Relaxed surfaces of In2MgGeN4 (Pmn21)

Miller indices refer to the conventional cell with roughly a = 6.8 Å, b = 5.8 Å, c = 5.5 Å. A slab's termination, or an adsorbate's site, needn't be the most stable one. Unless it was free, the lattice is the bulk crystal's, which may come from another functional.

A (210) slab with H added as an adsorbate (6 Ge, 1 H, 12 In, 6 Mg and 24 N atoms, net moment 1 μB), relaxed in r2SCAN with the first 24 atoms held:
49
Lattice="5.4622 0 0 0 13.5084 0 0 0 21.5281" pbc="T T F"
N 0.88 7.624 6.049
N 0.561 10.973 6.011
N 0.73 1.099 6.187
N 0.581 4.116 6.221
In 2.577 10.94 6.243
Mg 2.691 0.881 6.335
In 2.633 4.208 6.26
Ge 2.56 7.605 6.479
Mg 0.025 9.261 6.902
In 0.057 12.769 6.935
Ge 0.052 2.535 7.028
N 3.627 2.549 7.025
In 0.025 5.98 7.025
N 3.345 6.054 7.029
N 3.436 9.108 6.96
N 3.359 12.677 7.235
N 0.573 2.535 8.884
In 2.741 2.477 9.047
Ge 2.741 12.646 9.034
N 0.89 12.683 9.013
N 0.682 6.114 9.124
N 0.6 9.126 9.054
In 2.761 9.268 9.114
Mg 2.759 5.951 9.156
N 3.415 0.638 9.909
Mg 0.032 0.8 9.879
In 0.044 10.982 9.945
In 0.016 4.278 9.987
Ge 0.023 7.625 10.013
N 3.625 7.59 10.03
N 3.339 11.132 9.972
N 3.307 4.223 10.152
N 0.626 7.601 11.796
N 0.619 0.69 12.007
In 2.764 0.771 12.014
N 0.902 4.207 12.013
Ge 2.787 4.216 12.009
In 2.782 7.459 12.047
Mg 2.772 11.029 12.046
N 0.703 11.119 12.075
Ge 5.304 12.633 12.545
Mg 5.438 5.885 12.708
In 5.376 2.538 12.773
N 3.321 2.639 12.816
N 3.47 5.659 12.853
N 3.376 9.291 12.951
N 3.619 12.623 12.977
In 0.066 9.275 13.132
H 3.009 9.295 13.905

A (210) slab with H added as an adsorbate (6 Ge, 1 H, 12 In, 6 Mg and 24 N atoms, net moment 1 μB), relaxed in r2SCAN with the first 24 atoms held:
49
Lattice="5.4622 0 0 0 13.5084 0 0 0 21.5281" pbc="T T F"
N 0.88 7.624 6.049
N 0.561 10.973 6.011
N 0.73 1.099 6.187
N 0.581 4.116 6.221
In 2.577 10.94 6.243
Mg 2.691 0.881 6.335
In 2.633 4.208 6.26
Ge 2.56 7.605 6.479
Mg 0.025 9.261 6.902
In 0.057 12.769 6.935
Ge 0.052 2.535 7.028
N 3.627 2.549 7.025
In 0.025 5.98 7.025
N 3.345 6.054 7.029
N 3.436 9.108 6.96
N 3.359 12.677 7.235
N 0.573 2.535 8.884
In 2.741 2.477 9.047
Ge 2.741 12.646 9.034
N 0.89 12.683 9.013
N 0.682 6.114 9.124
N 0.6 9.126 9.054
In 2.761 9.268 9.114
Mg 2.759 5.951 9.156
N 3.413 0.641 9.911
Mg 0.03 0.801 9.877
In 0.016 4.278 9.988
Ge 0.024 7.62 10.014
N 3.629 7.574 10.005
In 0.049 10.987 9.957
N 3.338 11.143 9.973
N 3.307 4.221 10.161
H 3.879 9.367 11.602
N 0.633 7.581 11.804
N 0.616 0.698 12.008
In 2.76 0.788 12.011
N 0.9 4.204 12.017
Ge 2.786 4.208 12.017
In 2.767 7.402 12.042
N 0.698 11.142 12.102
Mg 2.737 11.111 12.09
N 3.517 9.316 12.567
Ge 5.298 12.65 12.566
Mg 5.434 5.877 12.716
In 5.371 2.54 12.782
N 3.319 2.639 12.83
N 3.471 5.638 12.881
N 3.618 12.669 13.017
In 0.122 9.271 13.172

A (210) slab (6 Ge, 12 In, 6 Mg and 24 N atoms), relaxed in r2SCAN with the first 24 atoms held:
48
Lattice="5.4622 0 0 0 13.5084 0 0 0 21.5281" pbc="T T F"
N 0.88 7.624 6.049
N 0.561 10.973 6.011
N 0.73 1.099 6.187
N 0.581 4.116 6.221
In 2.577 10.94 6.243
Mg 2.691 0.881 6.335
In 2.633 4.208 6.26
Ge 2.56 7.605 6.479
Mg 0.025 9.261 6.902
In 0.057 12.769 6.935
Ge 0.052 2.535 7.028
N 3.627 2.549 7.025
In 0.025 5.98 7.025
N 3.345 6.054 7.029
N 3.436 9.108 6.96
N 3.359 12.677 7.235
N 0.573 2.535 8.884
In 2.741 2.477 9.047
Ge 2.741 12.646 9.034
N 0.89 12.683 9.013
N 0.682 6.114 9.124
N 0.6 9.126 9.054
In 2.761 9.268 9.114
Mg 2.759 5.951 9.156
N 3.413 0.64 9.904
Mg 0.028 0.804 9.871
In 0.029 10.994 9.913
In 0.01 4.277 9.98
Ge 0.01 7.616 9.994
N 3.621 7.579 10.015
N 3.331 11.137 9.974
N 3.304 4.219 10.145
N 0.628 7.585 11.792
N 0.612 0.701 11.999
In 2.755 0.774 12.004
N 0.895 4.204 12.003
Ge 2.782 4.218 12
In 2.787 7.493 12.092
Mg 2.755 11 12.126
N 0.705 11.156 12.067
Ge 5.289 12.657 12.545
Mg 5.421 5.873 12.691
In 5.363 2.546 12.77
N 3.311 2.638 12.808
N 3.46 5.654 12.841
In 5.309 9.323 12.783
N 3.293 9.288 13.017
N 3.61 12.638 12.981

A (210) slab with H added as an adsorbate (6 Ge, 1 H, 12 In, 6 Mg and 24 N atoms, net moment 1 μB), relaxed in HSE06+D4 with the first 24 atoms held:
49
Lattice="5.4622 0 0 0 13.5084 0 0 0 21.5281" pbc="T T F"
N 0.88 7.624 6.049
N 0.561 10.973 6.011
N 0.73 1.099 6.187
N 0.581 4.116 6.221
In 2.577 10.94 6.243
Mg 2.691 0.881 6.335
In 2.633 4.208 6.26
Ge 2.56 7.605 6.479
Mg 0.025 9.261 6.902
In 0.057 12.769 6.935
Ge 0.052 2.535 7.028
N 3.627 2.549 7.025
In 0.025 5.98 7.025
N 3.345 6.054 7.029
N 3.436 9.108 6.96
N 3.359 12.677 7.235
N 0.573 2.535 8.884
In 2.741 2.477 9.047
Ge 2.741 12.646 9.034
N 0.89 12.683 9.013
N 0.682 6.114 9.124
N 0.6 9.126 9.054
In 2.761 9.268 9.114
Mg 2.759 5.951 9.156
Mg 0.024 0.8 9.845
N 3.411 0.642 9.887
In 0.04 10.98 9.906
N 3.346 11.127 9.937
In 0.012 4.281 9.951
Ge 0.02 7.626 9.99
N 3.627 7.594 10
N 3.315 4.217 10.113
N 0.627 7.602 11.762
N 0.622 0.692 11.97
In 2.756 0.768 11.973
N 0.9 4.201 11.964
Ge 2.784 4.214 11.953
In 2.774 7.459 11.997
Mg 2.766 11.034 11.998
N 0.698 11.128 12.021
Ge 5.304 12.637 12.475
Mg 5.431 5.882 12.637
In 5.368 2.537 12.684
N 3.331 2.635 12.732
N 3.468 5.661 12.774
N 3.378 9.288 12.877
N 3.626 12.629 12.907
In 0.059 9.285 13.051
H 3.026 9.316 13.833
